Relaxed point defects in RbCuSe4 (P212121)

Each is one defect in a periodic cell, named by the atoms that it adds and removes. Nearby atoms may have rearranged, and its site needn't be the most stable one. Unless it was free, the lattice is the bulk crystal's, which may come from another functional.

One interstitial Se atom (Cu8Rb8Se33, charge +4), loosely relaxed in r2SCAN+rVV10:
49
Lattice="5.5046 -8.7575 0 -5.5046 -8.7575 0 0 0 -13.1983" pbc="T T T"
Cu 0.208 -16.556 -12.584
Se 3.789 -9.152 -12.624
Se -2.225 -9.725 -12.348
Se 0.78 -9.726 -12.255
Cu 0.118 -7.418 -12.339
Se -3.551 -6.286 -12.051
Se -4.492 -9.991 -11.895
Se 2.002 -6.012 -11.936
Rb -0.889 -12.701 -10.963
Se -1.888 -7.653 -11.025
Se 3.589 -7.434 -10.966
Rb -0.883 -4.162 -11.006
Se 2.199 -10.579 -10.6
Rb -4.686 -8.43 -8.829
Se 1.826 -3.239 -8.826
Rb 0.872 -8.243 -8.686
Se 1.733 -12.119 -8.523
Se -0.91 -14.253 -7.878
Se -2.057 -10.482 -7.914
Se 3.469 -10.702 -7.755
Se -0.872 -5.551 -7.805
Se 2.26 -5.213 -7.488
Cu -0.306 -11.964 -7.368
Se -3.188 -5.613 -7.418
Cu -0.158 -3.298 -7.375
Cu -2.923 -9.894 -5.75
Se -0.498 -16.636 -5.708
Cu 2.576 -9.857 -5.699
Se -0.5 -7.846 -5.595
Se 0.704 -11.328 -5.302
Se -3.609 -7.616 -5.323
Se 1.85 -7.611 -5.299
Se 0.792 -2.614 -5.271
Rb -1.816 -13.535 -4.401
Se 4.657 -9.876 -4.381
Rb -1.786 -4.691 -4.381
Se -0.911 -9.896 -4.332
Se 0.937 -14.289 -2.304
Rb 1.815 -9.268 -2.336
Rb -3.685 -9.246 -2.262
Se 0.898 -5.61 -2.286
Se -0.783 -15.769 -1.469
Se -0.726 -7.074 -1.356
Se -1.834 -12.027 -1.278
Se -1.814 -3.299 -1.176
Se 0.527 -3.624 -0.967
Se 0.5 -12.355 -0.923
Cu -2.555 -5.578 -0.947
Cu 2.965 -5.544 -0.885

One interstitial Se atom (Cu8Rb8Se33, charge -2), relaxed in r2SCAN+rVV10:
49
Lattice="5.5046 -8.7575 0 -5.5046 -8.7575 0 0 0 -13.1983" pbc="T T T"
Cu -0.184 -16.067 -12.7
Se 0.164 -1.088 -12.743
Se 1.562 -14.435 -12.266
Cu 0.055 -7.31 -12.207
Se 2.796 -9.83 -12.124
Se 0.438 -9.697 -12.023
Se 2.05 -6.055 -12.032
Se -3.139 -7.879 -11.766
Se -3.769 -10.852 -11.268
Rb -1.043 -4.016 -11.217
Rb -0.945 -12.629 -11.075
Se 3.573 -7.626 -11.108
Se -1.408 -7.181 -10.311
Se -3.417 -12.015 -8.765
Se 2.133 -11.981 -8.812
Rb -4.352 -8.455 -8.773
Rb 1.156 -8.509 -8.768
Se -0.57 -14.283 -7.972
Se -1.76 -10.571 -7.781
Se 3.771 -10.509 -7.832
Se -0.575 -5.454 -7.754
Se 2.599 -5.404 -7.552
Cu 0.099 -12.004 -7.454
Se -2.941 -5.25 -7.511
Cu 0.099 -3.181 -7.379
Se -0.259 -16.741 -5.682
Cu -2.684 -10.025 -5.633
Cu 2.83 -10.049 -5.645
Se -0.237 -8.023 -5.618
Se 0.987 -11.499 -5.263
Se 2.096 -7.782 -5.257
Se -3.413 -7.726 -5.339
Se 0.963 -2.672 -5.197
Rb -1.799 -13.542 -4.513
Rb -1.652 -4.855 -4.467
Se -0.663 -10.044 -4.278
Se -0.674 -1.18 -4.255
Se 0.797 -14.176 -2.545
Se 0.793 -5.566 -2.343
Rb -3.442 -8.927 -2.121
Rb 1.723 -8.942 -2.016
Se -0.909 -15.675 -1.742
Se 3.484 -11.891 -1.643
Se -2.024 -11.945 -1.495
Se 0.308 -12.145 -1.154
Se -0.89 -6.854 -1.191
Cu -2.734 -5.353 -1.126
Se 0.311 -3.283 -1.132
Cu 2.812 -5.468 -1.039

One interstitial Se atom (Cu8Rb8Se33, charge -4), loosely relaxed in r2SCAN+rVV10:
49
Lattice="5.5046 -8.7575 0 -5.5046 -8.7575 0 0 0 -13.1983" pbc="T T T"
Se -1.843 -9.483 -13.016
Se 3.317 -9.505 -12.496
Cu 0.382 -7.342 -12.507
Cu 0.275 -16.587 -12.406
Se 0.906 -9.714 -12.365
Se -3.509 -6.259 -11.972
Se -4.406 -10.048 -11.825
Se 2.134 -5.994 -11.805
Se -1.703 -7.74 -11.352
Rb -1.263 -12.227 -10.933
Se 3.745 -7.788 -10.875
Rb -1.258 -4.085 -10.935
Se -0.266 -1.229 -9.832
Se 1.645 -11.018 -9.196
Rb 0.915 -7.922 -8.907
Rb -3.797 -7.737 -8.696
Se 1.521 -3.095 -8.674
Se -0.757 -14.166 -7.892
Se -2.091 -10.51 -7.848
Se 3.414 -10.428 -7.675
Se -1.169 -5.514 -7.666
Cu -0.037 -11.78 -7.63
Se 2.344 -5.196 -7.519
Se 2.009 -13.71 -7.153
Cu -0.385 -3.314 -7.202
Se -0.578 -8.043 -5.652
Se 5.027 -8.016 -5.655
Cu -3.003 -10.123 -5.64
Cu 2.462 -10.04 -5.554
Se 0.674 -11.535 -5.291
Se 1.758 -7.75 -5.27
Se -3.696 -7.842 -5.166
Se 0.65 -2.772 -5.096
Rb -1.775 -13.711 -4.451
Rb -1.818 -4.988 -4.308
Se -1.004 -10.074 -4.246
Se 4.461 -10.025 -4.245
Se 0.979 -5.461 -2.359
Se 0.881 -14.444 -2.294
Rb 1.713 -9.222 -2.291
Rb -3.933 -9.371 -2.25
Se -0.684 -7.025 -1.505
Se -1.851 -12.12 -1.357
Se -0.791 -15.899 -1.289
Se -1.859 -3.328 -1.266
Se 0.492 -12.399 -0.935
Cu -2.564 -5.643 -0.944
Cu 2.904 -5.639 -0.853
Se 0.47 -3.478 -0.711

One interstitial Se atom (Cu8Rb8Se33, charge +1, atomic moments summing to 0.7 μB), relaxed in r2SCAN+rVV10:
49
Lattice="5.5046 -8.7575 0 -5.5046 -8.7575 0 0 0 -13.1983" pbc="T T T"
Se 3.391 -9.278 -12.474
Cu 0.208 -16.232 -12.376
Se -2.23 -9.44 -12.414
Cu 0.137 -7.339 -12.425
Se 1.018 -9.586 -12.245
Se -4.548 -9.759 -11.985
Se 1.982 -5.975 -11.996
Se -3.477 -6.035 -11.861
Rb -1.471 -12.436 -11.103
Se -1.82 -7.534 -10.987
Se 3.639 -7.39 -10.996
Rb -0.677 -3.912 -11.035
Se 1.657 -11.866 -10.837
Rb -4.557 -8.262 -8.853
Rb 0.975 -8.318 -8.882
Se 1.772 -3.124 -8.743
Se 1.687 -11.832 -8.541
Se -0.927 -14.175 -7.983
Se 3.575 -10.476 -7.881
Se -0.93 -5.474 -7.913
Se -2.065 -10.422 -7.84
Se 2.24 -5.187 -7.546
Se -3.218 -5.382 -7.4
Cu -0.208 -3.243 -7.361
Cu -0.383 -11.965 -7.246
Cu 2.52 -9.994 -5.777
Se -0.533 -7.997 -5.724
Se 4.987 -8.029 -5.718
Cu -2.977 -9.99 -5.645
Se 1.814 -7.698 -5.424
Se -3.693 -7.703 -5.301
Se 0.715 -11.44 -5.199
Se 0.726 -2.704 -5.193
Rb -1.776 -13.695 -4.43
Rb -1.803 -4.867 -4.374
Se 4.571 -9.972 -4.33
Se -0.936 -9.922 -4.295
Se 0.917 -14.272 -2.269
Rb 1.799 -9.158 -2.346
Se 0.889 -5.542 -2.328
Rb -3.782 -9.194 -2.234
Se -0.734 -15.75 -1.355
Se -1.854 -12.01 -1.418
Se -0.798 -6.98 -1.388
Se -1.838 -3.219 -1.315
Se 0.475 -12.278 -0.98
Cu 2.938 -5.538 -0.97
Se 0.502 -3.539 -1.008
Cu -2.572 -5.484 -0.835

One interstitial Se atom (Cu8Rb8Se33, charge +3, atomic moments summing to 0.8 μB), loosely relaxed in r2SCAN+rVV10:
49
Lattice="5.5046 -8.7575 0 -5.5046 -8.7575 0 0 0 -13.1983" pbc="T T T"
Cu 0.21 -16.543 -12.555
Se 3.737 -9.104 -12.63
Se -2.22 -9.704 -12.315
Se 0.821 -9.723 -12.291
Cu 0.131 -7.41 -12.339
Se -3.539 -6.276 -12.028
Se 1.991 -5.951 -11.966
Se -4.503 -9.969 -11.898
Rb -0.864 -12.692 -10.975
Se -1.876 -7.656 -10.991
Se 3.562 -7.392 -10.982
Rb -0.853 -4.17 -11.03
Se 2.227 -10.637 -10.635
Rb -4.677 -8.392 -8.83
Se 1.831 -3.21 -8.831
Rb 0.907 -8.259 -8.718
Se 1.701 -12.023 -8.494
Se -0.907 -14.229 -7.86
Se -2.056 -10.453 -7.908
Se -0.89 -5.545 -7.857
Se 3.477 -10.664 -7.719
Se -3.199 -5.533 -7.455
Se 2.251 -5.188 -7.501
Cu -0.168 -3.306 -7.379
Cu -0.332 -11.938 -7.291
Se -0.499 -16.675 -5.691
Cu -2.938 -9.916 -5.74
Cu 2.55 -9.902 -5.64
Se -0.516 -7.89 -5.636
Se -3.631 -7.634 -5.326
Se 1.833 -7.638 -5.32
Se 0.785 -2.645 -5.258
Se 0.688 -11.368 -5.203
Rb -1.82 -13.584 -4.401
Se 4.652 -9.914 -4.351
Rb -1.785 -4.741 -4.396
Se -0.934 -9.886 -4.304
Se 0.959 -14.307 -2.32
Rb 1.827 -9.267 -2.343
Se 0.897 -5.616 -2.306
Rb -3.69 -9.252 -2.235
Se -0.761 -15.782 -1.453
Se -0.724 -7.091 -1.358
Se -1.815 -12.035 -1.312
Se -1.802 -3.308 -1.215
Se 0.522 -12.361 -0.956
Se 0.536 -3.641 -0.965
Cu -2.548 -5.609 -0.943
Cu 2.972 -5.553 -0.936

One interstitial Se atom (Cu8Rb8Se33, charge -1, atomic moments summing to 0.8 μB), loosely relaxed in r2SCAN+rVV10:
49
Lattice="5.5046 -8.7575 0 -5.5046 -8.7575 0 0 0 -13.1983" pbc="T T T"
Cu -0.219 -16.117 -12.663
Se 0.281 -0.997 -12.735
Se 1.686 -14.789 -12.243
Se 2.863 -9.763 -12.193
Cu -0.105 -7.403 -12.226
Se 1.908 -6.089 -12.097
Se 0.495 -9.783 -11.969
Se -2.496 -7.972 -11.85
Rb -1.134 -3.943 -11.255
Se -3.864 -10.922 -11.157
Rb -0.951 -12.733 -11.074
Se 3.472 -7.589 -11.121
Se -1.283 -7.013 -10.053
Rb -4.357 -8.354 -8.955
Se -3.444 -11.972 -8.753
Se 2.107 -11.956 -8.817
Rb 1.201 -8.531 -8.675
Se -0.575 -14.263 -7.959
Se -1.771 -10.543 -7.797
Se 3.76 -10.505 -7.825
Se -0.601 -5.437 -7.702
Se 2.593 -5.378 -7.577
Se -2.978 -5.204 -7.484
Cu 0.085 -11.985 -7.449
Cu 0.083 -3.149 -7.372
Se -0.281 -16.725 -5.743
Cu -2.706 -9.989 -5.659
Cu 2.795 -10.002 -5.648
Se -0.259 -7.99 -5.6
Se -3.438 -7.687 -5.388
Se 0.97 -11.468 -5.254
Se 2.078 -7.728 -5.254
Se 0.954 -2.642 -5.194
Rb -1.811 -13.499 -4.516
Rb -1.711 -4.767 -4.451
Se -0.689 -10.02 -4.29
Se -0.688 -1.142 -4.29
Se 0.77 -14.2 -2.516
Se 0.796 -5.503 -2.39
Rb -3.453 -8.979 -2.263
Rb 1.719 -9.006 -2.083
Se -0.938 -15.693 -1.706
Se 3.441 -11.924 -1.527
Se -2.005 -11.962 -1.406
Se -0.845 -6.868 -1.306
Se 0.323 -12.238 -1.079
Cu 2.79 -5.496 -1.058
Cu -2.746 -5.422 -1.136
Se 0.295 -3.304 -1.135

One interstitial Se atom (Cu8Rb8Se33, charge -3, atomic moments summing to 0.7 μB), loosely relaxed in r2SCAN+rVV10:
49
Lattice="5.5046 -8.7575 0 -5.5046 -8.7575 0 0 0 -13.1983" pbc="T T T"
Se -2.058 -9.749 -12.625
Se 3.155 -9.624 -12.516
Cu 0.145 -7.509 -12.482
Cu 0.084 -16.461 -12.42
Se 0.754 -9.87 -12.243
Se -4.695 -10 -12.069
Se -3.584 -6.285 -11.979
Se 1.943 -6.125 -11.876
Se -1.852 -7.774 -11.189
Rb -1.033 -12.751 -10.934
Se 3.605 -7.819 -10.94
Rb -1.226 -4.098 -10.899
Se -0.373 -1.164 -9.752
Se 1.722 -10.991 -9.255
Rb 0.9 -7.928 -8.87
Se 1.758 -3.134 -8.751
Rb -3.82 -7.752 -8.539
Se -1.989 -10.464 -7.875
Se -0.618 -14.118 -7.804
Se 3.564 -10.513 -7.764
Cu 0.08 -11.693 -7.652
Se -1.068 -5.529 -7.646
Se 2.438 -5.174 -7.55
Cu -0.156 -3.366 -7.255
Se 2.145 -13.629 -7.183
Cu -2.881 -10.054 -5.66
Cu 2.599 -9.868 -5.656
Se -0.493 -7.91 -5.668
Se -0.37 -16.698 -5.607
Se 0.831 -11.416 -5.341
Se 1.859 -7.636 -5.286
Se -3.576 -7.782 -5.119
Se 0.766 -2.717 -5.147
Rb -1.74 -13.542 -4.454
Se -0.889 -10.018 -4.291
Se 4.569 -9.985 -4.285
Rb -1.819 -4.871 -4.313
Se 0.805 -14.418 -2.31
Rb 1.708 -9.211 -2.301
Se 0.856 -5.562 -2.327
Rb -3.829 -9.293 -2.199
Se -0.81 -7.058 -1.47
Se -0.89 -15.872 -1.362
Se -1.947 -12.123 -1.292
Se -1.973 -3.352 -1.283
Se 0.426 -12.364 -0.945
Cu -2.666 -5.667 -0.947
Cu 2.81 -5.632 -0.868
Se 0.371 -3.528 -0.801

Rb in place of one Cu atom (Cu7Rb9Se32, charge -4), loosely relaxed in r2SCAN+rVV10:
48
Lattice="5.5046 -8.7575 0 -5.5046 -8.7575 0 0 0 -13.1983" pbc="T T T"
Rb 0.037 -16.135 -13.054
Se -2.346 -9.27 -12.182
Cu 0.039 -7.445 -12.231
Se -4.422 -10.404 -12.138
Se 2.097 -6.144 -12.132
Se 0.601 -9.784 -11.821
Se 3.117 -9.67 -11.828
Se -3.291 -5.549 -11.591
Rb -1.261 -12.431 -11.201
Rb -0.764 -3.709 -10.81
Se 3.342 -7.618 -10.638
Se -1.477 -6.73 -10.53
Rb -4.238 -8.223 -9.285
Se 2.032 -11.88 -8.851
Se 1.886 -3.191 -8.767
Rb 0.764 -8.408 -8.715
Se -0.726 -14.17 -8.083
Se -1.949 -10.487 -7.883
Se 3.635 -10.397 -7.783
Cu -0.045 -11.89 -7.561
Se 2.47 -5.281 -7.561
Se -0.763 -5.361 -7.53
Se -3.138 -5.147 -7.443
Cu -0.022 -3.089 -7.268
Se -0.394 -16.848 -5.899
Cu -2.866 -10.037 -5.673
Se -0.514 -7.912 -5.651
Cu 2.642 -9.881 -5.631
Se -3.597 -7.708 -5.426
Se 0.82 -11.382 -5.343
Se 1.803 -7.643 -5.298
Se 0.892 -2.723 -5.101
Rb -1.504 -13.777 -4.518
Se -0.884 -9.995 -4.355
Rb -1.813 -4.513 -4.332
Se 4.589 -9.7 -4.136
Se 1.265 -14.471 -2.467
Se 3.91 -7.736 -2.491
Se 0.629 -5.775 -2.454
Rb -3.644 -9.384 -2.242
Rb 1.352 -9.52 -1.882
Se -1.846 -12.408 -1.512
Cu 2.743 -5.936 -1.32
Se -0.95 -7.127 -1.182
Se -1.694 -3.16 -1.15
Se 0.529 -12.766 -0.999
Se 0.616 -3.733 -0.926
Cu -2.572 -5.409 -0.686

Rb in place of one Se atom (Cu8Rb9Se31, charge +1), loosely relaxed in r2SCAN+rVV10:
48
Lattice="5.5046 -8.7575 0 -5.5046 -8.7575 0 0 0 -13.1983" pbc="T T T"
Cu 0.15 -16.194 -12.336
Se 3.214 -9.444 -12.318
Se -2.299 -9.44 -12.239
Cu 0.132 -7.443 -12.242
Se 0.879 -9.755 -11.951
Se -4.643 -9.733 -11.904
Se -3.537 -5.971 -11.932
Se 1.977 -6.003 -11.8
Rb -0.977 -12.617 -11.091
Rb -1.106 -3.765 -11.04
Se 3.634 -7.494 -10.938
Se -1.923 -7.442 -10.922
Rb 0.914 -8.286 -8.883
Se 1.727 -3.23 -8.909
Rb -4.644 -8.277 -8.781
Se 1.721 -11.98 -8.665
Se 3.574 -10.493 -8.075
Cu -0.419 -11.969 -7.872
Se -2.152 -10.477 -7.95
Se -0.984 -5.544 -7.939
Se -1.008 -14.23 -7.844
Se 2.11 -5.16 -7.522
Cu -0.261 -3.293 -7.452
Se -3.272 -5.314 -7.411
Cu 3.215 -9.063 -6.3
Cu -2.923 -10.27 -5.652
Se -0.552 -8.687 -5.733
Se -3.463 -7.88 -5.517
Se -0.406 -16.657 -5.412
Se 1.625 -7.688 -5.342
Se 0.644 -2.802 -5.279
Rb 1.78 -11.74 -4.956
Rb -1.233 -5.6 -4.473
Rb -1.955 -13.663 -4.361
Se -0.749 -1.217 -4.168
Se -1.079 -10.302 -4.052
Se 0.888 -14.28 -2.308
Rb -3.609 -9.016 -2.168
Rb 1.713 -9.028 -2.14
Se 0.962 -5.469 -2.09
Se -1.9 -3.23 -1.506
Se -0.785 -15.712 -1.315
Se -1.852 -11.976 -1.309
Se -0.744 -6.919 -1.228
Se 0.49 -12.246 -0.988
Se 0.405 -3.387 -0.962
Cu -2.599 -5.48 -0.923
Cu 2.95 -5.486 -0.767

Rb in place of one Se atom (Cu8Rb9Se31, charge +3), relaxed in r2SCAN+rVV10:
48
Lattice="5.5046 -8.7575 0 -5.5046 -8.7575 0 0 0 -13.1983" pbc="T T T"
Cu 0.371 -16.679 -12.674
Se 4.064 -9.421 -12.455
Cu -0.238 -7.201 -12.503
Se -1.946 -9.59 -12.298
Se 1.893 -6.405 -12.092
Se -3.614 -6.261 -12.046
Se -4.26 -10.011 -11.84
Rb 1.195 -10.406 -11.57
Rb -1.316 -13.015 -11.004
Se 3.402 -7.786 -10.881
Se -1.914 -7.577 -10.928
Rb -0.914 -4.01 -10.902
Se 1.815 -11.899 -8.757
Rb -4.634 -8.183 -8.76
Se 1.788 -3.016 -8.794
Rb 0.869 -8.149 -8.547
Se 3.469 -10.371 -7.922
Se -2.023 -10.326 -7.92
Se -0.932 -14.099 -7.825
Se -0.935 -5.356 -7.782
Cu -0.236 -11.804 -7.459
Se 2.236 -5.05 -7.518
Se 2.237 -13.911 -7.427
Cu -0.223 -3.049 -7.397
Cu -2.922 -9.808 -5.735
Cu 2.578 -9.825 -5.736
Se -0.513 -16.587 -5.625
Se -0.52 -7.838 -5.547
Se 0.757 -11.316 -5.299
Se 0.763 -2.537 -5.273
Se 1.826 -7.555 -5.231
Se -3.683 -7.547 -5.242
Rb -1.803 -13.443 -4.455
Rb -1.778 -4.67 -4.403
Se -0.885 -9.894 -4.318
Se 4.603 -9.852 -4.34
Se 0.904 -5.612 -2.351
Se 0.92 -14.276 -2.336
Rb -3.683 -9.392 -2.289
Rb 1.863 -9.265 -2.268
Se -0.823 -7.093 -1.557
Se -0.682 -15.806 -1.462
Se -1.944 -12.155 -1.217
Se -1.806 -3.339 -1.173
Cu 2.933 -5.74 -0.967
Cu -2.593 -5.616 -0.956
Se 0.397 -12.356 -0.942
Se 0.515 -3.728 -0.867

Rb in place of one Se atom (Cu8Rb9Se31, charge -1), loosely relaxed in r2SCAN+rVV10:
48
Lattice="5.5046 -8.7575 0 -5.5046 -8.7575 0 0 0 -13.1983" pbc="T T T"
Se -2.389 -9.398 -12.306
Cu 0.068 -16.145 -12.237
Se 3.155 -9.415 -12.233
Cu 0.067 -7.399 -12.242
Se 0.789 -9.698 -11.964
Se -4.719 -9.685 -11.871
Se -3.603 -5.965 -11.791
Se 1.889 -5.946 -11.774
Rb -1.013 -12.565 -11.135
Se -1.968 -7.471 -10.88
Se 3.558 -7.41 -10.863
Rb -1.161 -3.756 -10.878
Se 1.796 -3.223 -8.965
Rb 1.025 -8.423 -8.815
Se 1.869 -11.911 -8.679
Rb -4.791 -8.39 -8.647
Se -0.816 -14.138 -8.058
Cu -0.307 -11.85 -8.031
Se -0.859 -5.602 -8.016
Se -2.09 -10.447 -7.948
Se 3.643 -10.434 -7.862
Se 2.316 -5.213 -7.702
Cu -0.162 -3.31 -7.552
Se -3.146 -5.573 -7.382
Cu -2.881 -10.179 -5.67
Se -0.319 -8.702 -5.712
Cu 3.668 -9.388 -5.637
Se -3.41 -7.766 -5.593
Se 0.831 -2.921 -5.396
Se 1.897 -7.779 -5.35
Se -0.241 -16.437 -5.195
Rb 1.49 -11.907 -5.202
Rb -1.111 -5.598 -4.597
Rb -2.019 -13.601 -4.423
Se -1.108 -10.168 -3.99
Se -1.007 -2.216 -4.025
Rb -4.059 -9.177 -2.409
Se 0.832 -14.228 -2.214
Rb 1.813 -9.013 -2.193
Se 0.847 -5.383 -2.062
Se -1.968 -11.937 -1.295
Se -0.847 -15.649 -1.211
Se -0.831 -6.883 -1.231
Se -1.993 -3.18 -1.054
Se 0.38 -12.178 -0.954
Cu -2.694 -5.476 -0.779
Cu 2.845 -5.453 -0.759
Se 0.347 -3.401 -0.714

Rb in place of one Se atom (Cu8Rb9Se31, charge -3), loosely relaxed in r2SCAN+rVV10:
48
Lattice="5.5046 -8.7575 0 -5.5046 -8.7575 0 0 0 -13.1983" pbc="T T T"
Cu -0.076 -16.186 -12.444
Se -2.482 -9.418 -12.318
Se 3.025 -9.452 -12.169
Cu -0.003 -7.413 -12.249
Se -3.719 -6.001 -12.051
Se -4.816 -9.667 -11.876
Se 0.668 -9.722 -11.882
Se 1.802 -5.949 -11.704
Rb -1.01 -12.682 -11.189
Se -2.073 -7.399 -10.955
Rb -1.126 -3.823 -10.919
Se 3.473 -7.437 -10.815
Se 1.859 -3.171 -8.991
Se 1.887 -11.927 -8.767
Rb 0.921 -8.408 -8.779
Rb -4.705 -8.407 -8.7
Cu -0.275 -11.89 -8.096
Se -0.755 -14.17 -8.035
Se 3.669 -10.403 -7.971
Se -0.746 -5.526 -7.988
Se -2.032 -10.455 -7.897
Cu -0.072 -3.198 -7.619
Se 2.405 -5.381 -7.506
Se -3.069 -5.517 -7.431
Cu 3.647 -9.299 -5.803
Cu -2.74 -10.127 -5.595
Se -0.323 -8.828 -5.583
Se -3.389 -7.723 -5.619
Se 1.974 -7.587 -5.558
Se 0.855 -2.818 -5.426
Se -0.229 -16.399 -5.325
Rb 1.437 -11.765 -5.314
Rb -1.095 -5.547 -4.601
Rb -1.915 -13.677 -4.223
Se -1.014 -2.077 -4.123
Se -1.212 -10.285 -3.761
Se 1.209 -13.947 -2.717
Rb -4.131 -8.916 -2.358
Rb 1.759 -9.024 -2.252
Se 0.849 -5.317 -2.032
Se -1.915 -11.998 -1.261
Se 4.336 -7.151 -1.31
Se -0.806 -6.859 -1.267
Se 0.472 -12.322 -1.115
Se 3.576 -11.823 -1.011
Cu -2.662 -5.42 -0.968
Cu 2.811 -5.548 -0.701
Se 0.397 -3.294 -0.691

Rb in place of one Se atom (Cu8Rb9Se31, charge +2, atomic moments summing to 0.8 μB), loosely relaxed in r2SCAN+rVV10:
48
Lattice="5.5046 -8.7575 0 -5.5046 -8.7575 0 0 0 -13.1983" pbc="T T T"
Cu 0.21 -16.642 -12.606
Se 3.846 -9.522 -12.579
Cu -0.199 -7.134 -12.419
Se -2.079 -9.642 -12.322
Se 1.932 -6.318 -12.079
Se -3.644 -6.27 -11.998
Se -4.401 -10.02 -11.942
Rb 0.994 -10.224 -11.398
Rb -1.23 -13.043 -11.019
Se 3.47 -7.771 -10.967
Se -1.932 -7.629 -10.951
Rb -0.955 -3.974 -10.938
Se 1.843 -11.936 -8.762
Rb -4.625 -8.234 -8.789
Se 1.869 -3.03 -8.845
Rb 1.011 -8.071 -8.526
Se 3.479 -10.405 -7.905
Se -1.971 -10.302 -7.927
Se -0.906 -14.108 -7.831
Se -0.884 -5.361 -7.809
Cu -0.192 -11.795 -7.471
Se 2.263 -4.997 -7.484
Cu -0.171 -3.055 -7.46
Se -3.218 -5.178 -7.432
Cu -2.909 -9.821 -5.739
Cu 2.591 -9.845 -5.725
Se -0.484 -16.604 -5.639
Se -0.487 -7.85 -5.554
Se 0.762 -11.306 -5.296
Se 0.789 -2.551 -5.301
Se 1.862 -7.57 -5.208
Se -3.66 -7.55 -5.222
Rb -1.763 -13.469 -4.429
Se 4.626 -9.869 -4.357
Rb -1.778 -4.665 -4.403
Se -0.894 -9.892 -4.317
Se 0.878 -5.656 -2.362
Se 0.942 -14.261 -2.312
Rb -3.7 -9.358 -2.259
Rb 1.822 -9.289 -2.268
Se -0.68 -15.795 -1.483
Se -0.829 -7.118 -1.465
Se -1.942 -12.143 -1.216
Se -1.823 -3.344 -1.2
Cu 2.924 -5.727 -1.007
Se 0.405 -12.344 -0.881
Cu -2.594 -5.63 -0.883
Se 0.508 -3.747 -0.905

Cu in place of one Rb atom (Cu9Rb7Se32, charge +2), loosely relaxed in r2SCAN+rVV10:
48
Lattice="5.5046 -8.7575 0 -5.5046 -8.7575 0 0 0 -13.1983" pbc="T T T"
Cu 0.175 -7.546 -12.325
Cu 0.111 -16.326 -12.23
Se -2.39 -9.613 -12.222
Se 3.171 -9.49 -12.202
Se 0.827 -9.81 -11.856
Se -3.568 -6.093 -11.882
Se -4.687 -9.799 -11.766
Se 1.95 -6.046 -11.792
Rb -0.998 -12.669 -11.08
Se -1.909 -7.538 -10.984
Rb -1.067 -3.881 -11.036
Se 3.615 -7.514 -10.864
Se 1.822 -3.03 -8.933
Se 1.777 -12.084 -8.816
Rb 1.11 -8.321 -8.753
Cu -2.593 -8.018 -8.711
Se -0.891 -14.187 -8.024
Se 3.427 -10.732 -7.911
Se -2.081 -10.245 -7.912
Se -0.757 -5.526 -7.904
Se -3.083 -5.824 -7.746
Cu -0.221 -11.915 -7.552
Se 2.318 -4.991 -7.619
Cu -0.14 -3.269 -7.478
Se -0.445 -16.738 -5.885
Cu 2.529 -10.008 -5.79
Cu -2.968 -9.929 -5.69
Se -0.473 -7.938 -5.638
Se 0.64 -11.423 -5.376
Se 1.883 -7.724 -5.381
Se 0.751 -2.7 -5.317
Se -3.684 -7.681 -5.229
Se 4.597 -9.915 -4.52
Rb -1.87 -4.806 -4.453
Rb -1.802 -13.71 -4.414
Se -0.935 -9.964 -4.36
Se 0.816 -14.338 -2.169
Rb 1.777 -9.167 -2.186
Se 0.819 -5.582 -2.192
Rb -3.841 -9.223 -2.143
Se -1.966 -12.043 -1.346
Se -1.95 -3.288 -1.316
Se -0.827 -15.776 -1.216
Se -0.813 -7.036 -1.236
Se 0.373 -12.258 -0.977
Se 0.387 -3.542 -0.95
Cu -2.652 -5.556 -0.833
Cu 2.843 -5.553 -0.794

Cu in place of one Rb atom (Cu9Rb7Se32, charge -2), relaxed in r2SCAN+rVV10:
48
Lattice="5.5046 -8.7575 0 -5.5046 -8.7575 0 0 0 -13.1983" pbc="T T T"
Se -2.116 -9.455 -12.348
Cu 0.218 -7.432 -12.304
Cu 0.289 -16.317 -12.145
Se -4.43 -9.88 -11.974
Se 3.452 -9.326 -11.953
Se -3.41 -6.036 -11.874
Se 1.065 -9.741 -11.846
Se 1.799 -5.799 -11.794
Rb -1.043 -12.706 -11.144
Rb -0.926 -3.831 -11.117
Se -1.811 -7.535 -10.922
Se 4.209 -7.654 -10.285
Se 1.853 -11.984 -8.963
Rb 1.112 -8.133 -8.891
Se 1.852 -2.996 -8.925
Cu 4.862 -8.723 -8.327
Se -0.897 -14.106 -8.001
Se -1.989 -10.334 -7.96
Se -0.875 -5.471 -7.998
Se 3.497 -10.597 -7.789
Se -3.232 -5.268 -7.702
Cu -0.161 -11.815 -7.622
Se 2.292 -5.011 -7.599
Cu -0.122 -3.233 -7.463
Se -0.333 -16.758 -6.132
Cu -2.87 -10.043 -5.736
Se -0.406 -8.054 -5.691
Cu 2.584 -10.148 -5.614
Se -3.583 -7.753 -5.478
Se 0.714 -11.542 -5.365
Se 1.947 -7.812 -5.36
Se 0.799 -2.739 -5.282
Rb -1.817 -4.908 -4.505
Rb -1.732 -13.786 -4.447
Se 4.604 -10.054 -4.394
Se -0.876 -10.035 -4.339
Se 0.86 -5.614 -2.33
Se 0.857 -14.427 -2.189
Rb -3.796 -9.176 -2.208
Rb 1.921 -9.11 -2.022
Se -1.883 -12.041 -1.45
Se -1.883 -3.295 -1.466
Se -0.77 -7.077 -1.34
Se 0.438 -3.569 -1.066
Se -0.821 -15.723 -1.03
Se 0.443 -12.248 -1.046
Cu -2.585 -5.587 -0.884
Cu 2.818 -5.487 -0.688
